Relaxed structures: V(110) on ZrO2(001) (baddeleyite structure)

The metal film is strained to fit the substrate, and the learned potential PET-MAD placed it. DFT then relaxed the substrate's upper half and the film's two nearest planes, with the rest of the film rigid.

The substrate's slab alone (32 O and 16 Zr atoms), relaxed in r2SCAN+rVV10:
48
Lattice="5.1307 5.2324 0 -5.1307 5.2324 0 0 0 29.0249" pbc="T T F"
O -3.629 6.755 5.5
O 1.502 6.755 5.5
O -1.3 4.196 5.853
O 3.831 4.196 5.853
Zr -4.851 5.473 6.418
Zr 0.28 5.473 6.418
Zr -2.474 2.785 6.655
Zr 2.656 2.785 6.655
O -0.965 1.551 7.164
O -0.965 6.784 7.164
O 1.073 3.913 7.59
O 1.073 9.145 7.59
O -3.7 6.456 8.071
O 1.43 6.456 8.071
O -1.718 3.55 8.598
O 3.413 3.55 8.598
Zr -0.045 2.394 9.004
Zr -0.045 7.626 9.004
Zr -2.917 4.996 9.369
Zr 2.214 4.996 9.369
O -1.259 6.177 9.763
O 3.872 6.177 9.763
O 0.623 3.881 10.402
O 0.623 9.114 10.402
O 1.077 1.329 10.714
O 1.077 6.562 10.714
O -2.129 4.274 11.239
O 3.002 4.274 11.239
Zr -0.491 5.469 11.675
Zr 4.639 5.469 11.675
Zr 1.778 2.849 12.033
Zr 1.778 8.081 12.033
O -1.694 6.906 12.448
O 3.437 6.906 12.448
O 0.306 4.016 12.957
O 0.306 9.249 12.957
O 0.647 1.33 13.477
O 0.647 6.562 13.477
O -2.425 3.705 13.861
O 2.706 3.705 13.861
Zr -0.931 2.454 14.391
Zr -0.931 7.686 14.391
Zr -3.678 5.004 14.624
Zr 1.453 5.005 14.624
O -2.109 6.287 15.202
O 3.021 6.287 15.202
O 0.226 3.724 15.535
O 0.226 8.956 15.535

The strained film alone (36 V atoms), relaxed in r2SCAN+rVV10:
36
Lattice="5.1307 5.2324 0 -5.1307 5.2324 0 0 0 29.0249" pbc="T T F"
V -0.339 1.749 17.695
V -2.049 3.493 17.695
V 0.802 4.074 17.695
V 3.652 4.655 17.695
V -3.759 5.237 17.695
V -0.909 5.818 17.695
V 1.942 6.399 17.695
V -2.619 7.562 17.695
V 0.231 8.144 17.695
V 1.082 2.037 19.779
V -0.628 3.781 19.779
V 2.223 4.363 19.779
V -2.338 5.525 19.779
V 0.512 6.107 19.779
V 3.363 6.688 19.779
V -1.198 7.851 19.779
V 1.652 8.432 19.779
V -0.058 10.177 19.779
V -0.346 1.745 21.921
V -2.056 3.489 21.921
V 0.794 4.071 21.921
V 3.645 4.652 21.921
V -3.766 5.233 21.921
V -0.916 5.815 21.921
V 1.934 6.396 21.921
V -2.626 7.559 21.921
V 0.224 8.14 21.921
V 1.079 2.036 24.026
V -0.631 3.78 24.026
V 2.219 4.361 24.026
V -2.341 5.524 24.026
V 0.509 6.105 24.026
V 3.36 6.687 24.026
V -1.201 7.849 24.026
V 1.649 8.431 24.026
V -0.061 10.175 24.026
